Relaxed structures from a DFT study of Al(CH3)2 adsorbed on Co(0001)

They can include metastable forms and reference structures, such as a clean host or a free molecule. Learned potentials proposed many of the starting structures, and made any amorphous part.

A slab (AlC2Co64H6, net moment 103.3 μB), relaxed in rev-vdW-DF2 with the first 32 atoms held:
73
Lattice="9.913 0 0 -4.9565 8.5849 0 0 0 22.5" pbc="T T F"
Co 0 1.431 6
Co 2.478 1.431 6
Co 4.957 1.431 6
Co 7.435 1.431 6
Co -1.239 3.577 6
Co 1.239 3.577 6
Co 3.717 3.577 6
Co 6.196 3.577 6
Co -2.478 5.723 6
Co 0 5.723 6
Co 2.478 5.723 6
Co 4.957 5.723 6
Co -3.717 7.87 6
Co -1.239 7.87 6
Co 1.239 7.87 6
Co 3.717 7.87 6
Co 1.239 0.715 8.001
Co 3.717 0.715 8.001
Co 6.196 0.715 8.001
Co 8.674 0.715 8.001
Co 0 2.862 8.001
Co 2.478 2.862 8.001
Co 4.957 2.862 8.001
Co 7.435 2.862 8.001
Co -1.239 5.008 8.001
Co 1.239 5.008 8.001
Co 3.717 5.008 8.001
Co 6.196 5.008 8.001
Co -2.478 7.154 8.001
Co 0 7.154 8.001
Co 2.478 7.154 8.001
Co 4.957 7.154 8.001
Co 0.009 1.427 10.04
Co 2.486 1.427 10.039
Co 4.965 1.428 10.04
Co 7.437 1.419 10.023
Co -1.23 3.572 10.021
Co 1.247 3.571 10.04
Co 3.722 3.568 10.035
Co 0.012 5.728 10.021
Co 2.486 5.721 10.037
Co -3.707 7.87 10.035
Co -1.233 7.864 10.04
Co 1.244 7.867 10.043
Co 3.723 7.864 10.037
Co 6.202 3.594 10.059
Co -2.49 5.709 10.059
Co 4.98 5.71 10.064
Co -1.204 5.009 11.95
Co 1.241 0.719 11.979
Co 3.721 0.713 11.98
Co 6.202 0.719 11.985
Co 8.671 0.723 11.982
Co 4.964 2.849 11.979
Co 7.452 2.832 11.953
Co -0.012 2.869 11.994
Co 2.476 2.858 11.979
Co 1.231 5.007 11.982
Co 3.697 5.001 11.961
Co 0 7.147 11.984
Co -2.463 7.154 11.979
Co 2.48 7.154 11.983
Co 4.952 7.175 11.961
Co 6.187 5.013 12.156
Al -2.291 4.197 14.007
H 5.018 5.673 13.983
C 5.879 5.186 14.483
H 5.432 4.402 15.12
H 6.322 5.972 15.12
H -0.455 3.165 15.489
C -1.396 3.699 15.68
H 7.867 3.049 16.288
H -1.168 4.598 16.276

A slab (AlC2Co64H6, net moment 103.3 μB), relaxed in rev-vdW-DF2 with the first 32 atoms held:
73
Lattice="9.913 0 0 -4.9565 8.5849 0 0 0 22.5" pbc="T T F"
Co 0 1.431 6
Co 2.478 1.431 6
Co 4.957 1.431 6
Co 7.435 1.431 6
Co -1.239 3.577 6
Co 1.239 3.577 6
Co 3.717 3.577 6
Co 6.196 3.577 6
Co -2.478 5.723 6
Co 0 5.723 6
Co 2.478 5.723 6
Co 4.957 5.723 6
Co -3.717 7.87 6
Co -1.239 7.87 6
Co 1.239 7.87 6
Co 3.717 7.87 6
Co 1.239 0.715 8.001
Co 3.717 0.715 8.001
Co 6.196 0.715 8.001
Co 8.674 0.715 8.001
Co 0 2.862 8.001
Co 2.478 2.862 8.001
Co 4.957 2.862 8.001
Co 7.435 2.862 8.001
Co -1.239 5.008 8.001
Co 1.239 5.008 8.001
Co 3.717 5.008 8.001
Co 6.196 5.008 8.001
Co -2.478 7.154 8.001
Co 0 7.154 8.001
Co 2.478 7.154 8.001
Co 4.957 7.154 8.001
Co 0.006 1.425 10.021
Co 4.967 1.421 10.035
Co 7.442 1.425 10.04
Co -1.235 3.582 10.021
Co 6.204 3.574 10.036
Co -2.468 5.721 10.043
Co 0.009 5.716 10.041
Co 2.483 5.723 10.037
Co 4.965 5.718 10.035
Co -3.705 7.858 10.023
Co -1.232 7.865 10.04
Co 1.247 7.864 10.04
Co 3.724 7.865 10.04
Co 2.487 1.447 10.06
Co 1.266 3.563 10.062
Co 3.709 3.563 10.062
Co 1.23 0.688 11.954
Co 3.721 0.701 11.979
Co 6.208 0.711 11.98
Co 8.695 0.721 11.994
Co -0.026 2.861 11.951
Co 4.987 2.854 11.961
Co 7.452 2.861 11.981
Co -1.23 5 11.985
Co 1.233 5.008 11.984
Co 3.73 5.027 11.96
Co 6.204 5.007 11.98
Co -2.476 7.158 11.984
Co 0.006 7.151 11.98
Co 2.486 7.157 11.98
Co 4.969 7.16 11.981
Co 2.497 2.868 12.155
Al 1.065 2.064 14.01
H 3.671 3.524 13.989
C 2.811 3.038 14.491
H 3.257 2.25 15.125
H 2.374 3.824 15.132
H 9.14 1.013 15.476
C 0.164 1.551 15.675
H 0.815 0.901 16.282
H -0.072 2.445 16.276

A slab (AlC2Co64H6, net moment 103.3 μB), relaxed in rev-vdW-DF2 with the first 32 atoms held:
73
Lattice="9.913 0 0 -4.9565 8.5849 0 0 0 22.5" pbc="T T F"
Co 0 1.431 6
Co 2.478 1.431 6
Co 4.957 1.431 6
Co 7.435 1.431 6
Co -1.239 3.577 6
Co 1.239 3.577 6
Co 3.717 3.577 6
Co 6.196 3.577 6
Co -2.478 5.723 6
Co 0 5.723 6
Co 2.478 5.723 6
Co 4.957 5.723 6
Co -3.717 7.87 6
Co -1.239 7.87 6
Co 1.239 7.87 6
Co 3.717 7.87 6
Co 1.239 0.715 8.001
Co 3.717 0.715 8.001
Co 6.196 0.715 8.001
Co 8.674 0.715 8.001
Co 0 2.862 8.001
Co 2.478 2.862 8.001
Co 4.957 2.862 8.001
Co 7.435 2.862 8.001
Co -1.239 5.008 8.001
Co 1.239 5.008 8.001
Co 3.717 5.008 8.001
Co 6.196 5.008 8.001
Co -2.478 7.154 8.001
Co 0 7.154 8.001
Co 2.478 7.154 8.001
Co 4.957 7.154 8.001
Co 0.002 1.419 10.022
Co 2.487 1.427 10.04
Co 4.964 1.427 10.039
Co 7.443 1.428 10.04
Co 1.248 3.572 10.021
Co 3.725 3.571 10.04
Co 6.2 3.568 10.035
Co 2.49 5.728 10.022
Co 4.964 5.721 10.037
Co -3.712 7.864 10.037
Co -1.229 7.87 10.035
Co 1.246 7.864 10.04
Co 3.723 7.867 10.043
Co -1.232 3.594 10.059
Co -2.455 5.71 10.064
Co -0.011 5.709 10.059
Co 1.236 0.723 11.982
Co 3.72 0.719 11.979
Co 6.199 0.714 11.98
Co 8.68 0.719 11.984
Co 0.017 2.832 11.952
Co 7.442 2.849 11.979
Co 2.466 2.869 11.994
Co 4.954 2.858 11.979
Co 1.274 5.009 11.95
Co 3.709 5.007 11.982
Co 6.175 5.001 11.961
Co 2.478 7.147 11.984
Co -2.483 7.175 11.961
Co 0.015 7.154 11.979
Co 4.958 7.154 11.983
Co -1.248 5.013 12.156
Al 0.185 4.193 14.007
H -2.415 5.676 13.982
C -1.556 5.187 14.483
H -2.003 4.404 15.121
H -1.11 5.973 15.119
H 2.018 3.156 15.488
C 1.076 3.689 15.68
H 0.426 3.034 16.281
H 1.302 4.584 16.282

A slab (AlC2Co64H6, net moment 103.3 μB), relaxed in rev-vdW-DF2 with the first 32 atoms held:
73
Lattice="9.913 0 0 -4.9565 8.5849 0 0 0 22.5" pbc="T T F"
Co 0 1.431 6
Co 2.478 1.431 6
Co 4.957 1.431 6
Co 7.435 1.431 6
Co -1.239 3.577 6
Co 1.239 3.577 6
Co 3.717 3.577 6
Co 6.196 3.577 6
Co -2.478 5.723 6
Co 0 5.723 6
Co 2.478 5.723 6
Co 4.957 5.723 6
Co -3.717 7.87 6
Co -1.239 7.87 6
Co 1.239 7.87 6
Co 3.717 7.87 6
Co 1.239 0.715 8.001
Co 3.717 0.715 8.001
Co 6.196 0.715 8.001
Co 8.674 0.715 8.001
Co 0 2.862 8.001
Co 2.478 2.862 8.001
Co 4.957 2.862 8.001
Co 7.435 2.862 8.001
Co -1.239 5.008 8.001
Co 1.239 5.008 8.001
Co 3.717 5.008 8.001
Co 6.196 5.008 8.001
Co -2.478 7.154 8.001
Co 0 7.154 8.001
Co 2.478 7.154 8.001
Co 4.957 7.154 8.001
Co 0.008 1.425 10.04
Co 2.484 1.425 10.021
Co 7.446 1.421 10.035
Co -1.231 3.574 10.036
Co 1.244 3.582 10.022
Co -2.47 5.718 10.035
Co 0.01 5.72 10.043
Co 2.487 5.716 10.041
Co 4.961 5.723 10.037
Co -3.711 7.865 10.04
Co -1.227 7.857 10.022
Co 1.246 7.865 10.04
Co 3.725 7.864 10.04
Co 4.966 1.447 10.06
Co 3.744 3.563 10.062
Co 6.188 3.563 10.062
Co 1.26 0.721 11.994
Co 3.708 0.687 11.953
Co 6.199 0.701 11.979
Co 8.687 0.711 11.98
Co 0.017 2.861 11.981
Co 2.453 2.861 11.951
Co 7.465 2.853 11.961
Co -1.231 5.007 11.98
Co 1.249 4.999 11.986
Co 3.711 5.008 11.984
Co 6.208 5.027 11.96
Co -2.466 7.16 11.981
Co 0.002 7.158 11.984
Co 2.484 7.151 11.98
Co 4.964 7.157 11.98
Co 4.975 2.867 12.155
Al 3.546 2.058 14.01
H 6.148 3.525 13.989
C 5.29 3.036 14.491
H 5.738 2.25 15.124
H 4.851 3.822 15.131
H 1.703 1.013 15.473
C 2.649 1.535 15.674
H 3.294 0.866 16.265
H 2.43 2.422 16.29

A slab (AlC2Co64H6, net moment 103.3 μB), relaxed in rev-vdW-DF2 with the first 32 atoms held:
73
Lattice="9.913 0 0 -4.9565 8.5849 0 0 0 22.5" pbc="T T F"
Co 0 1.431 6
Co 2.478 1.431 6
Co 4.957 1.431 6
Co 7.435 1.431 6
Co -1.239 3.577 6
Co 1.239 3.577 6
Co 3.717 3.577 6
Co 6.196 3.577 6
Co -2.478 5.723 6
Co 0 5.723 6
Co 2.478 5.723 6
Co 4.957 5.723 6
Co -3.717 7.87 6
Co -1.239 7.87 6
Co 1.239 7.87 6
Co 3.717 7.87 6
Co 1.239 0.715 8.001
Co 3.717 0.715 8.001
Co 6.196 0.715 8.001
Co 8.674 0.715 8.001
Co 0 2.862 8.001
Co 2.478 2.862 8.001
Co 4.957 2.862 8.001
Co 7.435 2.862 8.001
Co -1.239 5.008 8.001
Co 1.239 5.008 8.001
Co 3.717 5.008 8.001
Co 6.196 5.008 8.001
Co -2.478 7.154 8.001
Co 0 7.154 8.001
Co 2.478 7.154 8.001
Co 4.957 7.154 8.001
Co 0.012 1.42 10.023
Co 2.485 1.427 10.04
Co 4.964 1.426 10.04
Co 7.441 1.427 10.04
Co -1.233 3.572 10.021
Co 3.728 3.567 10.035
Co 6.203 3.571 10.04
Co -2.474 5.728 10.021
Co 4.964 5.721 10.036
Co -3.708 7.867 10.043
Co -1.23 7.862 10.041
Co 1.244 7.869 10.037
Co 3.726 7.864 10.035
Co 1.248 3.593 10.06
Co 0.027 5.71 10.062
Co 2.47 5.709 10.062
Co 1.242 0.72 11.984
Co 3.724 0.713 11.98
Co 6.203 0.719 11.98
Co 8.686 0.722 11.981
Co -0.009 2.835 11.954
Co 2.482 2.847 11.979
Co 4.969 2.858 11.98
Co 7.456 2.867 11.994
Co -1.265 5.008 11.95
Co 3.748 5 11.961
Co 6.212 5.007 11.981
Co -2.469 7.146 11.986
Co -0.006 7.155 11.984
Co 2.491 7.173 11.96
Co 4.965 7.154 11.98
Co 1.259 5.014 12.155
Al -0.174 4.216 14.009
H 2.441 5.669 13.991
C 1.578 5.184 14.487
H 2.018 4.393 15.12
H 1.141 5.971 15.128
H 7.894 3.191 15.483
C -1.07 3.709 15.678
H -0.426 3.04 16.272
H -1.282 4.601 16.289
